Relaxed structures: FeCu2Al4

The Fe and Cu atoms of FeCu2Al4 were arranged in different patterns on the sites that they share. All patterns used one cell of 14 atoms with 6 of these sites, and the atoms and the lattice relaxed.

FeCu2Al4 (R-3m), R-3m order with 100% unlike pairs, relaxed in r2SCAN (VASP):
{"group": "R-3m", "cell": {"a": 4.08, "c": 19.734}, "sites": [["Al", "6c", 0, 0, 0.1268], ["Al", "6c", 0, 0, 0.3743], ["Cu", "6c", 0, 0, 0.2513], ["Fe", "3a", 0, 0, 0]]}

FeCu2Al4 (R-3m), R-3m order with 100% unlike pairs, relaxed in PBEsol (VASP):
{"group": "R-3m", "cell": {"a": 4.081, "c": 19.713}, "sites": [["Al", "6c", 0, 0, 0.127], ["Al", "6c", 0, 0, 0.3746], ["Cu", "6c", 0, 0, 0.2514], ["Fe", "3a", 0, 0, 0]]}

FeCu2Al4 (R3m), R3m order with 75% unlike pairs, relaxed in PBEsol (VASP):
{"group": "R3m", "cell": {"a": 4.076, "c": 39.712}, "sites": [["Al", "3a", 0, 0, 0.0628], ["Al", "3a", 0, 0, 0.1957], ["Al", "3a", 0, 0, 0.3118], ["Al", "3a", 0, 0, 0.4355], ["Al", "3a", 0, 0, 0.5641], ["Al", "3a", 0, 0, 0.6867], ["Al", "3a", 0, 0, 0.8115], ["Al", "3a", 0, 0, 0.9339], ["Cu", "3a", 0, 0, 0.1247], ["Cu", "3a", 0, 0, 0.3736], ["Cu", "3a", 0, 0, 0.5008], ["Cu", "3a", 0, 0, 0.6263], ["Fe", "3a", 0, 0, 0.0001], ["Fe", "3a", 0, 0, 0.8723]]}

FeCu2Al4 (R3m), R3m order with 50% unlike pairs, relaxed in r2SCAN (VASP):
{"group": "R3m", "cell": {"a": 4.088, "c": 19.75}, "sites": [["Al", "3a", 0, 0, 0.134], ["Al", "3a", 0, 0, 0.3792], ["Al", "3a", 0, 0, 0.6089], ["Al", "3a", 0, 0, 0.8741], ["Cu", "3a", 0, 0, 0.0005], ["Cu", "3a", 0, 0, 0.7474], ["Fe", "3a", 0, 0, 0.2559]]}

FeCu2Al4 (R3m), R3m order with 50% unlike pairs, relaxed in PBEsol (VASP):
{"group": "R3m", "cell": {"a": 4.089, "c": 19.737}, "sites": [["Al", "3a", 0, 0, 0.134], ["Al", "3a", 0, 0, 0.3795], ["Al", "3a", 0, 0, 0.6088], ["Al", "3a", 0, 0, 0.874], ["Cu", "3a", 0, 0, 0.0005], ["Cu", "3a", 0, 0, 0.7473], ["Fe", "3a", 0, 0, 0.2559]]}

FeCu2Al4 (R-3m), R-3m order with 50% unlike pairs, relaxed in r2SCAN (VASP):
{"group": "R-3m", "cell": {"a": 4.092, "c": 39.207}, "sites": [["Al", "6c", 0, 0, 0.0624], ["Al", "6c", 0, 0, 0.1911], ["Al", "6c", 0, 0, 0.3053], ["Al", "6c", 0, 0, 0.4315], ["Cu", "3a", 0, 0, 0], ["Cu", "3b", 0, 0, 0.5], ["Cu", "6c", 0, 0, 0.1255], ["Fe", "6c", 0, 0, 0.3701]]}

FeCu2Al4 (R-3m), R-3m order with 50% unlike pairs, relaxed in PBEsol (VASP):
{"group": "R-3m", "cell": {"a": 4.092, "c": 39.213}, "sites": [["Al", "6c", 0, 0, 0.0625], ["Al", "6c", 0, 0, 0.1914], ["Al", "6c", 0, 0, 0.3055], ["Al", "6c", 0, 0, 0.4316], ["Cu", "3a", 0, 0, 0], ["Cu", "3b", 0, 0, 0.5], ["Cu", "6c", 0, 0, 0.1257], ["Fe", "6c", 0, 0, 0.3702]]}
